Relaxed structures: Fd-3m Ge(111) on R-3c Al2O3(0001)

4 cells of Ge(111) on 3 of Al2O3(0001), with [1-10] along [10-10]; the film is strained by +2.8% and +2.8% in the plane and −1.3% along its normal. The learned potential PET-MAD placed the film on the substrate, for up to three pairs of terminations. DFT then relaxed up to 6 Å on each side of the interface, with the rest of the substrate held and the rest of the film rigid, and the same atoms of each slab alone.

The strained slab of Fd-3m Ge(111) alone (Ge56H4), relaxed in r2SCAN+rVV10:
60
Lattice="0 8.2256 0 -7.1236 -4.1128 0 0 0 35.84" pbc="T T F"
Ge -1.708 2.786 6.874
Ge -1.708 6.899 6.874
Ge -5.385 0.776 7.807
Ge -5.385 4.889 7.807
Ge -0.707 0.73 7.971
Ge -0.707 4.843 7.971
Ge -3.979 -1.28 8.062
Ge -3.979 2.832 8.062
Ge -0.282 0.681 10.477
Ge -0.282 4.794 10.477
Ge -3.893 -1.394 10.556
Ge -3.893 2.719 10.556
Ge -6.259 -1.369 11.323
Ge -2.672 0.671 11.303
Ge -6.259 2.744 11.323
Ge -2.672 4.784 11.303
Ge -6.264 -1.356 13.776
Ge -2.702 0.701 13.776
Ge -6.264 2.757 13.776
Ge -2.702 4.813 13.776
Ge -5.075 0.7 14.547
Ge -1.514 2.756 14.547
Ge -5.075 4.812 14.547
Ge -1.514 6.869 14.547
Ge -5.077 0.701 16.999
Ge -1.515 2.757 16.999
Ge -5.077 4.813 16.999
Ge -1.515 6.87 16.999
Ge -3.888 -1.357 17.77
Ge -0.326 0.7 17.77
Ge -3.888 2.756 17.77
Ge -0.326 4.812 17.77
Ge -3.89 -1.356 20.222
Ge -0.328 0.701 20.222
Ge -3.89 2.757 20.222
Ge -0.328 4.813 20.222
Ge -6.263 -1.357 20.993
Ge -2.701 0.7 20.993
Ge -6.263 2.756 20.993
Ge -2.701 4.812 20.993
Ge -6.266 -1.36 23.445
Ge -2.704 0.697 23.445
Ge -6.266 2.753 23.445
Ge -2.704 4.81 23.445
Ge -5.079 0.697 24.223
Ge -1.517 2.753 24.223
Ge -5.079 4.809 24.223
Ge -1.517 6.866 24.223
Ge -5.088 0.696 26.672
Ge -1.526 2.752 26.672
Ge -5.088 4.809 26.672
Ge -1.526 6.865 26.672
Ge -3.9 -1.361 27.406
Ge -0.338 0.696 27.406
Ge -3.9 2.752 27.406
Ge -0.338 4.809 27.406
H -3.903 -1.363 28.95
H -0.342 0.693 28.95
H -3.903 2.75 28.95
H -0.342 4.806 28.95
